Relaxed surfaces of ZnCuGaSe3 (I-42d)

Miller indices refer to the conventional cell with roughly a = 5.6 Å, c = 33.3 Å. A slab's termination, or an adsorbate's site, needn't be the most stable one. Unless it was free, the lattice is the bulk crystal's, which may come from another functional.

A (110) slab (12 Cu, 12 Ga, 36 Se and 12 Zn atoms), relaxed in r2SCAN+rVV10:
72
Lattice="7.9237 0 0 -3.9618 16.6726 0 0 0 24.1019" pbc="T T F"
Se 5.951 1.392 6.703
Se -1.927 12.525 6.724
Se 1.983 6.931 6.913
Se 5.961 6.889 6.947
Se 1.972 1.425 7.072
Se 1.987 12.603 7.074
Zn 7.802 0.322 7.644
Zn 4.077 0.351 7.608
Ga 0.03 5.858 7.637
Cu 3.947 5.886 7.64
Ga 4.09 11.609 7.643
Cu -0.055 11.533 7.668
Cu 5.914 2.439 8.846
Zn 2.016 8.269 8.941
Zn 5.944 8.262 8.944
Cu -2.028 13.58 8.855
Ga 1.997 2.74 9.073
Se -0.09 3.995 9.109
Se 4.042 4.034 9.085
Se 0.013 9.689 9.125
Se 3.99 9.715 9.08
Ga 1.908 13.867 9.115
Se -0.118 15.173 9.108
Se 3.985 15.135 9.16
Se 5.95 1.316 11.003
Cu -0.013 5.497 10.984
Se 1.992 6.837 10.976
Se 5.939 6.872 10.989
Se -1.984 12.448 11.011
Se 1.958 1.375 11.092
Ga 3.982 5.451 11.062
Ga 0.013 11.06 11.121
Cu 3.953 11.097 11.051
Se 1.992 12.478 11.124
Zn -0.036 16.595 11.118
Zn 3.978 16.569 11.144
Ga 5.956 2.723 12.981
Se 0.012 4.141 12.978
Zn 1.997 8.233 12.958
Zn 5.907 8.259 12.984
Se 3.939 9.711 13.01
Ga -1.961 13.787 13.04
Cu 1.972 2.761 13.051
Se 3.959 4.112 13.091
Se 0.008 9.653 13.099
Cu 1.968 13.833 13.118
Se -0.004 15.209 13.113
Se 3.973 15.173 13.126
Se 2.004 6.799 14.942
Se 2.009 1.379 15.022
Se 5.956 1.353 14.977
Ga -0.073 5.531 14.987
Se 5.825 6.837 14.994
Ga 3.977 11.077 15.029
Se 1.891 12.331 14.993
Se -1.901 12.371 15.017
Cu 3.914 5.244 15.247
Zn -3.926 16.605 15.161
Zn 0.001 16.598 15.158
Cu -0.029 10.776 15.256
Cu 5.888 3.197 16.434
Ga 2.109 3.272 16.459
Zn -1.865 8.687 16.493
Zn 1.859 8.658 16.457
Cu -1.996 14.223 16.462
Ga 2.011 14.194 16.464
Se 0.006 4.267 17.027
Se 3.953 9.761 17.03
Se 0.018 15.226 17.155
Se 3.964 15.268 17.189
Se 4.016 4.189 17.377
Se 0.008 9.728 17.399

A (106) slab (24 Cu, 24 Ga, 72 Se and 24 Zn atoms), relaxed in r2SCAN+rVV10:
144
Lattice="5.6029 0 0 0 47.35 0 0 0 24.0644" pbc="T T F"
Se 1.39 29.48 6.652
Se 1.39 17.576 6.813
Se 1.442 45.439 6.815
Se 1.334 2.037 6.859
Se 1.433 9.874 6.888
Se 1.393 13.769 6.866
Se 1.373 33.427 6.885
Se 1.432 37.423 6.922
Se 1.358 41.425 6.929
Se 1.46 21.548 7.022
Se 1.527 25.544 6.95
Se 1.432 5.918 7.109
Ga 0.374 31.364 7.504
Cu 0.384 43.483 7.518
Cu 0.434 27.558 7.553
Zn 0.292 35.478 7.587
Cu 0.358 39.432 7.553
Zn 0.312 47.337 7.575
Cu 0.372 7.947 7.666
Zn 0.286 11.753 7.658
Zn 0.374 23.607 7.685
Ga 0.319 3.92 7.758
Ga 0.395 15.632 7.781
Ga 0.648 19.517 8.003
Cu 2.53 29.501 8.743
Cu 2.562 1.951 8.924
Zn 2.778 33.484 8.89
Ga 2.678 37.55 8.945
Ga 2.653 41.427 8.881
Zn 2.637 45.337 8.877
Zn 2.608 9.854 8.968
Cu 2.541 13.871 8.983
Cu 2.495 17.83 8.961
Zn 2.831 21.666 9.049
Ga 2.748 25.665 8.985
Se 4.146 27.639 8.97
Se 4.101 31.407 8.985
Se 4.136 39.451 9.02
Se 4.124 43.37 8.978
Se 4.071 0.039 9.103
Ga 2.765 5.981 9.125
Se 4.142 7.944 9.128
Se 4.074 35.504 9.092
Se 4.036 3.886 9.187
Se 4.044 11.912 9.184
Se 4.069 15.81 9.176
Se 4.159 19.607 9.178
Se 4.157 23.667 9.209
Se 1.332 29.524 10.852
Se 1.301 33.489 10.902
Se 1.296 1.953 10.992
Se 1.4 25.595 11.033
Ga 5.542 27.54 10.96
Zn 5.507 31.502 11
Cu 5.52 35.466 11.011
Se 1.269 37.433 10.953
Cu 5.519 39.437 10.975
Se 1.328 41.373 10.951
Zn 5.526 43.377 10.966
Se 1.329 45.372 11.016
Cu 5.52 3.918 11.08
Se 1.334 5.873 11.083
Zn 5.539 7.887 11.15
Se 1.352 9.903 11.107
Se 1.336 13.8 11.081
Se 1.313 17.675 11.069
Se 1.401 21.654 11.084
Cu 0.036 23.623 11.104
Ga 5.481 47.315 11.078
Ga 5.472 11.799 11.155
Ga 5.467 15.704 11.195
Zn 5.521 19.696 11.24
Zn 2.719 29.547 12.825
Ga 2.666 33.539 12.869
Ga 2.671 37.444 12.909
Zn 2.738 41.355 12.915
Ga 2.68 1.927 12.987
Se 4.13 3.871 13.048
Se 4.201 23.647 13.031
Cu 2.837 25.62 12.96
Se 4.202 27.588 12.981
Se 4.115 31.568 12.995
Se 4.137 35.443 12.983
Se 4.154 39.34 12.957
Se 4.136 43.37 12.981
Cu 2.718 45.325 12.984
Zn 2.724 5.866 13.099
Se 4.13 7.869 13.114
Cu 2.717 9.806 13.089
Se 4.07 11.809 13.111
Cu 2.719 13.777 13.054
Zn 2.705 17.741 13.064
Ga 2.74 21.702 13.105
Se 4.098 47.289 13.072
Se 4.102 15.754 13.162
Se 4.133 19.718 13.212
Se 1.355 25.576 14.856
Se 1.357 29.636 14.886
Se 1.268 33.433 14.889
Se 1.242 37.331 14.88
Se 1.341 41.299 14.936
Ga 5.567 43.261 14.939
Se 1.234 45.357 14.878
Se 1.27 1.854 14.962
Se 1.334 9.792 15.044
Se 1.272 13.738 14.972
Zn 0.03 27.577 15.016
Se 1.323 5.873 15.086
Ga 5.479 11.692 15.119
Se 1.3 17.836 15.079
Se 1.345 21.604 15.095
Ga 5.549 23.578 15.079
Cu 5.297 31.412 15.103
Cu 5.342 35.372 15.081
Zn 5.409 39.389 15.097
Cu 5.363 47.291 15.141
Zn 5.439 3.906 15.187
Ga 5.454 7.816 15.183
Zn 5.579 15.758 15.174
Cu 5.332 19.742 15.322
Ga 3.45 29.726 16.061
Ga 3.196 33.61 16.283
Ga 3.121 45.323 16.306
Zn 3.175 25.636 16.379
Zn 3.087 37.49 16.406
Cu 3.174 41.296 16.399
Zn 3.114 1.906 16.489
Cu 3.186 5.76 16.546
Cu 3.159 9.811 16.511
Zn 3.093 13.765 16.477
Cu 3.235 21.685 16.511
Ga 3.175 17.879 16.561
Se 4.262 27.695 17.043
Se 4.234 43.325 16.955
Se 4.16 7.818 17.135
Se 4.233 11.82 17.142
Se 4.328 23.698 17.114
Se 4.243 3.804 17.249
Se 4.175 15.816 17.18
Se 4.195 35.474 17.199
Se 4.234 39.369 17.177
Se 4.135 47.206 17.205
Se 4.192 31.667 17.251
Se 4.192 19.763 17.412

A (105) slab (12 Cu, 12 Ga, 36 Se and 12 Zn atoms), relaxed in r2SCAN+rVV10 with the first 26 atoms held:
72
Lattice="5.6029 0 0 -2.8014 21.7756 0 0 0 26.8075" pbc="T T F"
Se 4.194 8.974 11.158
Cu 2.801 7.033 11.36
Se 4.162 5.069 11.539
Cu 2.801 3.105 11.719
Se 4.194 1.164 11.921
Zn 0 20.95 12.076
Se 1.398 18.964 12.226
Ga 0 16.999 12.415
Se 1.401 15.03 12.643
Cu 0 13.092 12.791
Se 1.403 11.158 12.985
Zn 0 9.161 13.148
Se 1.409 7.168 13.307
Ga 0 5.21 13.487
Se 1.441 3.267 13.684
Ga 0 1.324 13.881
Se -1.393 21.141 14.062
Zn 2.801 19.148 14.221
Se -1.398 17.152 14.383
Cu 2.801 15.218 14.577
Se -1.401 13.28 14.726
Ga 2.801 11.311 14.954
Se 4.2 9.345 15.143
Zn 2.801 7.359 15.293
Se 4.194 5.37 15.448
Cu 2.801 3.429 15.65
Se -1.103 8.582 6.957
Se 4.303 4.746 7.521
Cu 2.881 9.842 7.812
Se 4.269 0.766 7.86
Cu 3.227 6.841 7.908
Se 1.474 18.631 7.979
Zn 3.17 2.849 8.334
Se 1.593 14.807 8.539
Ga 0.421 20.56 8.642
Cu 0.464 16.826 9.032
Ga -0.12 8.768 9.103
Se 1.273 10.811 9.05
Zn 0.303 13.035 9.348
Se 1.43 6.9 9.405
Ga -0.046 4.984 9.524
Se 1.348 2.987 9.824
Zn 0.014 0.969 9.905
Cu 2.552 18.78 10.103
Se -1.442 20.694 10.114
Se -1.417 16.95 10.439
Ga 2.774 14.983 10.611
Se -1.479 12.963 10.897
Zn 2.77 10.903 10.984
Se 4.182 1.455 15.835
Cu -0.124 21.359 16.103
Se 1.341 19.387 16.172
Zn -0.006 17.349 16.403
Se 1.336 15.343 16.458
Ga -0.037 13.328 16.766
Se 1.383 11.377 16.934
Se 1.36 7.627 17.254
Cu -0.236 9.537 17.262
Se 1.354 3.555 17.545
Zn 0.025 5.566 17.469
Ga -2.419 19.543 17.638
Ga -0.072 1.575 17.896
Zn 3.176 15.458 17.942
Se -1.279 21.491 18.196
Cu 3.262 11.553 18.344
Se -1.362 17.583 18.442
Ga 3.23 7.782 18.719
Se -1.245 13.602 18.799
Zn 3.197 3.688 19.045
Se 4.268 9.729 19.372
Se 4.268 5.799 19.499
Se 4.203 1.728 19.792

A (105) slab (12 Cu, 12 Ga, 36 Se and 12 Zn atoms), relaxed in r2SCAN+rVV10 with the first 26 atoms held:
72
Lattice="5.6029 0 0 -2.8014 21.7756 0 0 0 26.8611" pbc="T T F"
Se 4.202 0.462 11.211
Cu 0 20.3 11.36
Se 1.403 18.366 11.554
Zn 0 16.369 11.717
Se 1.409 14.377 11.875
Ga 0 12.418 12.056
Se 1.441 10.475 12.253
Ga 0 8.532 12.45
Se 1.409 6.573 12.631
Zn 0 4.581 12.789
Se 1.403 2.584 12.952
Cu 0 0.65 13.146
Se -1.401 20.488 13.294
Ga 2.801 18.519 13.522
Se -1.403 16.554 13.711
Zn 2.801 14.567 13.862
Se -1.409 12.578 14.016
Cu 2.801 10.637 14.218
Se 4.162 8.673 14.398
Cu 2.801 6.709 14.577
Se 4.194 4.768 14.779
Zn 2.801 2.779 14.934
Se 4.2 0.792 15.085
Ga 0 20.603 15.273
Se 1.401 18.634 15.501
Cu 0 16.696 15.65
Se 1.688 21.758 7.06
Se 1.46 17.877 7.503
Se 1.501 14.028 7.59
Cu 2.899 1.351 7.834
Se 1.58 10.118 7.923
Zn 0.392 19.98 8.002
Ga 0.4 15.94 8.339
Se 1.561 6.295 8.38
Se 1.316 2.41 9.022
Zn 0.42 8.278 8.953
Ga 0.834 12.079 8.964
Ga -0.042 0.392 9.206
Cu 0.294 4.626 9.297
Se -1.454 20.139 9.467
Zn 2.816 18.112 9.571
Cu 2.554 13.997 9.78
Se -1.467 16.04 9.758
Se -1.341 12.247 10.047
Cu 2.593 10.388 10.116
Zn 2.67 6.425 10.511
Se 4.164 8.442 10.477
Se 4.148 4.445 10.796
Ga 2.805 2.456 11.014
Se 1.425 14.765 15.823
Se 1.322 10.778 16.096
Zn -0.037 12.828 16.077
Ga -0.042 8.766 16.419
Se 1.408 6.847 16.513
Ga -0.074 4.919 16.847
Se 1.392 2.965 16.888
Zn -0.076 1.031 17.215
Se -1.442 20.743 17.208
Se -1.474 16.9 17.521
Zn 3.136 10.883 17.616
Cu 2.677 18.839 17.584
Ga 2.833 14.814 17.846
Cu 3.226 6.915 17.982
Se -1.332 12.92 18.12
Cu 3.23 3.002 18.361
Se 4.287 8.98 18.409
Zn 0.398 20.978 18.735
Se 4.302 5.05 18.831
Ga 0.438 17.009 18.943
Se 4.345 1.163 19.277
Se 1.419 19.007 19.614
Se 1.423 15.058 19.722

A (107) slab (24 Cu, 24 Ga, 72 Se and 24 Zn atoms), relaxed in r2SCAN+rVV10 with the first 54 atoms held:
144
Lattice="11.2058 0 0 -2.8014 25.7397 0 0 0 25.0276" pbc="T T F"
Cu 0 13.731 10.549
Cu 5.603 13.731 10.549
Se 1.36 15.698 10.699
Se 6.963 15.698 10.699
Cu 0 17.664 10.85
Cu 5.603 17.664 10.85
Se 1.393 19.611 10.974
Se 6.996 19.611 10.974
Zn 0 21.599 11.153
Zn 5.603 21.599 11.153
Se 1.398 23.582 11.335
Se 7.001 23.582 11.335
Ga 0 25.552 11.477
Ga 5.603 25.552 11.477
Se 4.202 1.791 11.58
Se 9.805 1.791 11.58
Cu 2.801 3.727 11.757
Cu 8.404 3.727 11.757
Se 4.205 5.666 11.888
Se 9.808 5.666 11.888
Zn 2.801 7.662 12.06
Zn 8.404 7.662 12.06
Se 4.21 9.653 12.236
Se 9.813 9.653 12.236
Ga 2.801 11.615 12.384
Ga 8.404 11.615 12.384
Se -1.36 13.563 12.514
Se 4.243 13.563 12.514
Ga 2.801 15.512 12.643
Ga 8.404 15.512 12.643
Se -1.393 17.473 12.792
Se 4.21 17.473 12.792
Zn 2.801 19.465 12.967
Zn 8.404 19.465 12.967
Se -1.398 21.46 13.14
Se 4.205 21.46 13.14
Cu 2.801 23.4 13.271
Cu 8.404 23.4 13.271
Se -1.401 25.335 13.447
Se 4.202 25.335 13.447
Ga 0 1.575 13.551
Ga 5.603 1.575 13.551
Se 1.398 3.544 13.692
Se 7.001 3.544 13.692
Zn 0 5.528 13.875
Zn 5.603 5.528 13.875
Se 1.393 7.515 14.054
Se 6.996 7.515 14.054
Cu 0 9.463 14.178
Cu 5.603 9.463 14.178
Se 1.36 11.429 14.328
Se 6.963 11.429 14.328
Cu 0 13.395 14.479
Cu 5.603 13.395 14.479
Se 6.923 19.716 6.981
Se 7.159 23.916 7.14
Se 1.624 23.981 7.086
Se 9.833 2.122 7.446
Se 4.238 2.154 7.435
Cu 6.261 21.833 7.627
Se 4.31 6.007 7.928
Se 9.903 5.998 7.937
Zn 8.82 0.017 8.007
Zn 3.223 0.062 7.993
Se 4.345 9.992 8.018
Se 9.933 9.985 8.032
Cu 0.051 22.651 7.968
Ga 3.2 3.973 8.438
Ga 8.808 3.95 8.441
Se -1.23 13.934 8.417
Se 4.384 13.933 8.407
Cu 3.273 8.016 8.62
Cu 8.869 8.006 8.641
Se 4.384 17.786 8.663
Se -1.266 17.827 8.776
Ga 8.235 19.613 8.833
Zn 3.253 11.87 8.901
Zn 8.851 11.876 8.908
Se 4.281 21.767 9.059
Ga 8.879 15.805 9.246
Se -1.492 21.623 9.248
Zn 2.698 23.688 9.228
Zn 8.314 23.653 9.207
Ga 3.272 15.771 9.28
Cu -0.147 1.891 9.503
Cu 5.45 1.898 9.5
Ga 3.267 19.685 9.514
Se -1.428 25.715 9.523
Se 4.163 25.719 9.532
Se 1.319 3.817 9.863
Se 6.921 3.814 9.864
Ga 0.048 5.913 9.934
Ga 5.644 5.905 9.94
Se 1.422 7.864 10.059
Se 7.012 7.863 10.075
Zn -0.1 9.793 10.095
Zn 5.484 9.798 10.103
Se 1.39 11.774 10.43
Se 6.987 11.771 10.435
Se 1.384 15.356 14.593
Se 6.993 15.352 14.597
Zn -0.119 17.329 14.924
Zn 5.504 17.333 14.933
Se 1.407 19.265 14.951
Se 7.028 19.262 14.97
Ga 0.036 21.222 15.09
Ga 5.656 21.213 15.09
Se 1.315 23.315 15.162
Se 6.925 23.308 15.165
Se 4.176 1.415 15.506
Se 9.765 1.405 15.495
Ga 8.87 7.442 15.514
Cu -0.147 25.243 15.527
Cu 5.451 25.225 15.527
Ga 8.875 11.356 15.748
Zn 8.301 3.438 15.8
Zn 2.71 3.474 15.821
Se 4.111 5.503 15.779
Ga 3.276 11.32 15.781
Se 9.884 5.36 15.969
Zn 3.248 15.247 16.119
Zn 8.857 15.258 16.127
Ga 2.633 7.512 16.195
Se 4.337 9.298 16.252
Se 9.987 9.341 16.364
Cu 3.261 19.109 16.385
Cu 8.88 19.12 16.409
Se -1.219 13.195 16.621
Se 4.373 13.19 16.61
Ga -2.399 23.172 16.596
Ga 3.199 23.157 16.58
Zn 6.027 1.324 17.035
Zn 0.415 1.37 17.021
Se -1.259 17.139 17.009
Se 4.331 17.136 16.996
Cu 5.653 4.482 17.066
Se -1.293 21.131 17.103
Se 4.299 21.116 17.086
Cu 0.658 5.293 17.4
Se -1.375 25.005 17.582
Se 4.238 24.97 17.591
Se 7.227 3.147 17.941
Se 1.556 3.21 17.888
Se 1.322 7.409 18.048

A (107) slab (24 Cu, 24 Ga, 72 Se and 24 Zn atoms), relaxed in r2SCAN+rVV10:
144
Lattice="5.6029 0 0 0 51.4794 0 0 0 25.0276" pbc="T T F"
Se 3.943 21.962 6.94
Se 1.497 0.116 7.314
Se 4.108 26.013 7.256
Se 1.559 4.142 7.515
Se 1.428 8.071 7.527
Se 4.222 29.995 7.552
Se 4.135 33.93 7.633
Ga 3.097 23.906 7.718
Se 1.409 11.992 8.039
Zn 0.432 2.112 8.078
Zn 3.047 28.009 8.103
Ga 1.027 49.261 8.138
Cu 0.451 6.085 8.273
Cu 3.14 31.946 8.346
Se 4.163 37.826 8.252
Se 1.412 15.978 8.375
Ga 0.392 9.883 8.496
Se 4.204 41.801 8.627
Se 1.239 20.041 8.707
Ga 3.122 35.72 8.662
Cu 5.335 21.925 8.833
Zn 0.298 13.951 8.872
Se 4.096 45.835 8.902
Cu 0.343 17.952 9.088
Zn 3.063 39.785 9.102
Se 1.235 23.853 9.217
Cu 2.731 47.804 9.222
Se 4.31 49.595 9.2
Zn 2.906 0.111 9.267
Zn 5.493 25.879 9.273
Cu 3.134 43.78 9.345
Ga 2.785 4.084 9.546
Se 4.217 2.103 9.627
Cu 2.556 7.939 9.625
Se 1.219 27.881 9.607
Ga 5.445 29.907 9.588
Se 4.173 6.069 9.693
Cu 5.249 33.753 9.733
Se 1.254 31.874 9.763
Se 4.124 9.828 9.967
Zn 2.772 11.879 10.086
Se 1.251 35.619 10.13
Zn 5.521 37.671 10.296
Se 4.082 13.903 10.374
Ga 2.678 15.92 10.395
Se 4.103 17.878 10.555
Ga 2.574 19.839 10.64
Se 1.255 39.677 10.617
Ga 5.457 41.691 10.651
Se 1.297 43.622 10.8
Se 4.074 21.75 10.9
Ga 5.392 45.566 10.853
Se 1.3 47.471 11.101
Zn 2.659 23.723 11.219
Se 4.086 25.721 11.299
Zn 5.518 49.497 11.308
Se 1.455 51.429 11.328
Cu 0.085 1.904 11.519
Cu 2.708 27.676 11.486
Se 1.441 3.884 11.59
Se 4.087 29.639 11.611
Ga 5.566 5.821 11.678
Se 1.357 7.808 11.721
Ga 2.651 31.601 11.739
Se 4.059 33.578 11.833
Zn 5.534 9.779 11.987
Se 1.337 11.757 12.083
Zn 2.649 35.557 12.159
Cu 5.519 13.692 12.293
Se 4.1 37.514 12.302
Se 1.266 15.69 12.382
Cu 5.498 17.675 12.501
Cu 2.697 39.46 12.527
Se 4.067 41.445 12.646
Se 1.299 19.621 12.725
Cu 2.718 43.443 12.735
Zn 5.451 21.578 12.868
Se 4.139 45.378 12.944
Zn 2.733 47.356 13.041
Se 1.257 23.557 13.195
Ga 5.453 25.534 13.288
Se 4.158 49.327 13.307
Ga 2.764 51.313 13.35
Se 4.243 1.772 13.437
Se 1.286 27.496 13.417
Cu 2.886 3.752 13.509
Cu 5.509 29.458 13.541
Se 4.256 5.706 13.7
Zn 2.717 7.638 13.719
Se 1.284 31.414 13.728
Zn 5.461 33.411 13.809
Se 4.102 9.664 13.927
Se 1.273 35.385 14.128
Ga 2.591 11.569 14.175
Se 4.098 13.513 14.228
Ga 2.655 15.444 14.377
Se 4.057 17.457 14.411
Ga 5.375 37.296 14.388
Se 1.302 39.257 14.473
Ga 5.479 41.214 14.632
Zn 2.72 19.463 14.732
Se 1.28 43.232 14.654
Se 4.053 21.515 14.897
Zn 5.574 45.256 14.942
Se 1.323 47.307 15.061
Cu 2.448 23.382 15.294
Se 4.055 25.261 15.265
Se 1.372 51.066 15.334
Se 1.415 3.552 15.4
Ga 2.644 27.228 15.439
Se 4.02 29.254 15.42
Cu 5.357 49.196 15.402
Ga 5.586 1.571 15.482
Cu 0.333 13.355 15.683
Zn 0.104 5.544 15.76
Se 1.508 7.54 15.828
Cu 5.533 9.331 15.806
Zn 2.692 31.256 15.754
Se 4.037 33.281 15.811
Zn 0.262 17.35 15.926
Cu 3.145 39.182 15.94
Se 1.295 11.3 16.125
Cu 2.534 35.21 16.195
Zn 3.099 43.184 16.156
Se 4.04 37.093 16.321
Se 1.403 15.334 16.4
Ga 0.32 21.415 16.366
Ga 3.193 47.251 16.532
Cu 0.339 25.189 16.682
Se 4.214 41.157 16.652
Se 1.361 19.308 16.776
Cu 3.253 51.05 16.755
Zn 3.234 3.544 16.949
Ga 3.828 7.874 16.889
Zn 0.246 29.126 16.925
Se 4.211 45.143 16.989
Ga 0.295 33.229 17.309
Se 1.334 23.205 17.394
Se 4.361 1.513 17.513
Se 1.421 27.139 17.476
Se 4.23 49.064 17.5
Se 4.299 5.539 17.713
Se 1.306 31.122 17.771
Se 1.142 35.173 18.087

A (105) slab (24 Cu, 24 Ga, 72 Se and 24 Zn atoms), relaxed in r2SCAN+rVV10:
144
Lattice="5.6029 0 0 0 43.5512 0 0 0 27.0096" pbc="T T F"
Se 1.328 23.347 7.031
Se 4.432 40.978 7.308
Se 1.431 19.301 7.359
Se 1.395 15.32 7.678
Se 4.281 37.036 7.689
Se 1.375 11.393 7.795
Cu 0.427 21.406 7.751
Se 4.252 33.123 7.785
Cu 2.928 42.435 8.112
Zn 0.309 17.402 8.182
Zn 3.203 39.105 8.162
Se 1.453 7.556 8.375
Se 4.327 29.295 8.37
Ga 0.354 13.334 8.468
Ga 3.226 35.041 8.495
Se 1.346 3.596 8.673
Se 4.245 25.346 8.687
Cu 0.357 9.587 8.848
Cu 3.222 31.319 8.846
Ga 5.341 1.742 8.879
Ga 2.697 23.498 8.905
Zn 0.269 5.674 9.195
Se 4.175 21.489 9.202
Zn 3.139 27.404 9.188
Ga 2.724 19.581 9.341
Se 1.279 43.311 9.337
Ga 5.579 41.279 9.41
Zn 2.766 15.528 9.702
Se 4.085 17.557 9.658
Zn 0.031 37.246 9.731
Se 1.374 39.286 9.652
Cu 2.476 11.57 9.903
Se 4.09 13.479 9.938
Cu 5.314 33.312 9.909
Se 1.359 35.213 9.956
Se 4.08 9.732 10.257
Se 1.347 31.488 10.255
Ga 2.68 7.75 10.4
Ga 5.553 29.497 10.394
Zn 2.624 3.703 10.746
Se 4.03 5.737 10.71
Zn 5.538 25.462 10.72
Se 1.317 27.506 10.721
Se 4.093 1.79 11.019
Se 1.401 23.55 10.99
Cu 5.573 21.638 11.125
Cu 2.796 43.359 11.216
Se 1.321 19.653 11.353
Se 4.125 41.371 11.369
Cu 5.584 17.683 11.527
Cu 2.802 39.383 11.574
Se 1.335 15.708 11.718
Se 4.196 37.448 11.732
Zn 5.501 13.738 11.933
Se 1.303 11.751 12.015
Se 4.178 33.509 12.029
Zn 2.754 35.473 11.969
Ga 5.485 9.789 12.241
Ga 2.752 31.546 12.243
Se 1.304 7.831 12.436
Se 4.19 29.603 12.435
Cu 5.486 5.903 12.611
Cu 2.774 27.671 12.621
Se 1.294 3.962 12.788
Se 4.198 25.74 12.774
Zn 5.512 1.973 13.005
Zn 2.771 23.783 12.971
Se 4.179 21.758 13.076
Se 1.317 43.508 13.106
Ga 2.77 19.813 13.281
Ga 5.554 41.524 13.336
Se 4.209 17.853 13.495
Se 1.407 39.591 13.515
Ga 2.752 15.92 13.673
Ga 5.572 37.632 13.729
Se 4.119 13.936 13.904
Se 1.377 35.686 13.933
Zn 2.71 11.921 14.004
Zn 5.573 33.662 14.039
Se 4.096 9.931 14.222
Se 1.397 31.705 14.236
Cu 2.685 7.99 14.399
Cu 5.575 29.774 14.389
Se 4.105 6.062 14.574
Se 1.388 27.842 14.575
Ga 2.684 4.104 14.769
Ga 5.553 25.898 14.766
Se 4.104 2.142 14.995
Zn 5.556 21.971 15.04
Se 1.377 23.935 14.981
Zn 2.699 0.155 15.077
Se 1.395 19.996 15.278
Se 4.137 41.736 15.291
Cu 0 18.061 15.435
Cu 2.783 39.762 15.482
Se 1.323 16.073 15.64
Se 4.122 37.791 15.657
Cu 5.598 14.085 15.794
Cu 2.771 35.806 15.884
Se 1.292 12.103 15.991
Se 4.202 33.894 16.02
Se 1.229 8.156 16.3
Zn 5.426 10.19 16.263
Se 4.119 29.938 16.289
Zn 2.737 31.982 16.29
Ga 5.481 6.143 16.61
Ga 2.752 27.948 16.616
Se 1.279 4.161 16.753
Se 4.148 25.956 16.754
Se 1.289 0.414 17.072
Cu 5.277 2.323 17.107
Se 4.161 22.231 17.054
Cu 2.512 24.132 17.101
Zn 2.832 20.198 17.279
Zn 5.567 41.916 17.308
Se 4.176 18.158 17.358
Se 1.284 39.888 17.351
Ga 2.777 16.165 17.6
Se 4.08 14.133 17.673
Ga 5.526 37.863 17.669
Zn 3.07 8.219 17.814
Zn 0.338 30.04 17.822
Se 1.374 35.956 17.808
Ga 2.54 12.151 18.13
Ga 5.498 33.946 18.105
Cu 3.158 4.306 18.161
Cu 0.421 26.125 18.164
Se 4.147 10.297 18.337
Se 1.444 32.099 18.322
Ga 3.155 0.559 18.542
Ga 0.425 22.403 18.515
Se 4.255 6.338 18.634
Se 1.526 28.149 18.639
Zn 0.402 18.339 18.847
Zn 3.111 40.042 18.828
Cu 0.127 15.009 18.897
Se 4.177 2.5 19.214
Se 1.45 24.322 19.225
Se 1.479 20.408 19.32
Cu 3.228 36.038 19.259
Se 4.196 42.124 19.332
Se 1.631 16.466 19.701
Se 4.232 38.143 19.651
Se 4.129 34.098 19.979

A (001) slab (4 Cu, 4 Ga, 12 Se and 4 Zn atoms), relaxed in r2SCAN+rVV10 with the first 10 atoms held:
24
Lattice="5.6029 0 0 0 5.6029 0 0 0 30.8126" pbc="T T F"
Ga 0 0 12.599
Cu 2.801 2.801 12.626
Se 4.194 1.398 13.982
Se 1.409 4.205 13.982
Zn 2.801 0 15.406
Zn 0 2.801 15.406
Se 1.403 1.393 16.83
Se 4.2 4.21 16.83
Cu 0 0 18.186
Ga 2.801 2.801 18.214
Zn 0 0 8.396
Se 4.062 1.646 8.406
Se 1.541 3.957 8.406
Cu 2.801 0 9.707
Ga 0 2.801 9.898
Se 1.451 1.369 11.231
Se 4.152 4.234 11.231
Se 4.19 1.334 19.575
Se 1.413 4.269 19.575
Ga 0 2.801 20.908
Cu 2.801 0 21.086
Se 1.534 1.63 22.404
Se 4.069 3.973 22.404
Zn 0 0 22.52

A (107) slab (12 Cu, 12 Ga, 36 Se and 12 Zn atoms), relaxed in r2SCAN+rVV10 with the first 28 atoms held:
72
Lattice="5.6029 0 0 -2.8014 25.7397 0 0 0 24.8981" pbc="T T F"
Se -1.393 13.922 10.421
Ga 2.801 15.883 10.57
Se -1.36 17.832 10.699
Ga 2.801 19.78 10.829
Se -1.393 21.742 10.977
Zn 2.801 23.733 11.153
Se -1.398 25.729 11.325
Cu 0 1.929 11.456
Se 1.401 3.864 11.633
Ga 0 5.843 11.736
Se 1.398 7.813 11.878
Zn 0 9.796 12.06
Se 1.393 11.784 12.239
Cu 0 13.731 12.363
Se 1.36 15.698 12.514
Cu 0 17.664 12.664
Se 1.393 19.611 12.788
Zn 0 21.599 12.967
Se 1.398 23.582 13.15
Ga 0 25.552 13.292
Se 4.202 1.791 13.395
Cu 2.801 3.727 13.571
Se 4.205 5.666 13.702
Zn 2.801 7.662 13.875
Se 4.21 9.653 14.051
Ga 2.801 11.615 14.199
Se -1.36 13.563 14.328
Ga 2.801 15.512 14.458
Se -1.5 21.898 7.018
Se 1.437 0.231 7.253
Se 1.554 4.213 7.558
Se 1.473 8.12 7.638
Ga -2.368 23.862 7.717
Zn 0.372 2.228 8.091
Se 1.508 12.003 8.15
Cu 0.453 6.15 8.343
Se 1.575 16.001 8.515
Ga 0.439 9.923 8.615
Zn 0.437 13.987 8.931
Se 1.434 20.01 8.887
Cu -0.113 21.848 8.921
Cu 0.486 17.952 9.236
Se 1.355 23.831 9.195
Zn 2.799 0.112 9.29
Se 4.136 2.113 9.581
Ga 2.762 4.141 9.609
Se 4.183 6.103 9.766
Cu 2.556 7.966 9.76
Se 4.168 9.857 10.08
Zn 2.823 11.917 10.236
Se -1.43 17.52 14.559
Zn 2.796 19.517 14.806
Se -1.437 21.554 14.953
Cu 2.569 23.435 15.266
Se -1.426 25.307 15.253
Ga -0.029 1.55 15.43
Se 1.386 3.544 15.46
Zn 0.072 5.559 15.747
Cu 0.493 13.37 15.773
Cu 0.063 9.352 15.906
Se 1.561 7.511 15.951
Zn 0.401 17.385 16.051
Se 1.47 11.319 16.162
Ga 0.428 21.475 16.427
Se 1.543 15.365 16.487
Cu 0.445 25.268 16.678
Se 1.473 19.375 16.874
Zn 3.246 3.524 16.968
Ga 3.902 7.89 17.028
Se 1.47 23.291 17.378
Se 4.353 1.459 17.464
Se 4.334 5.498 17.75
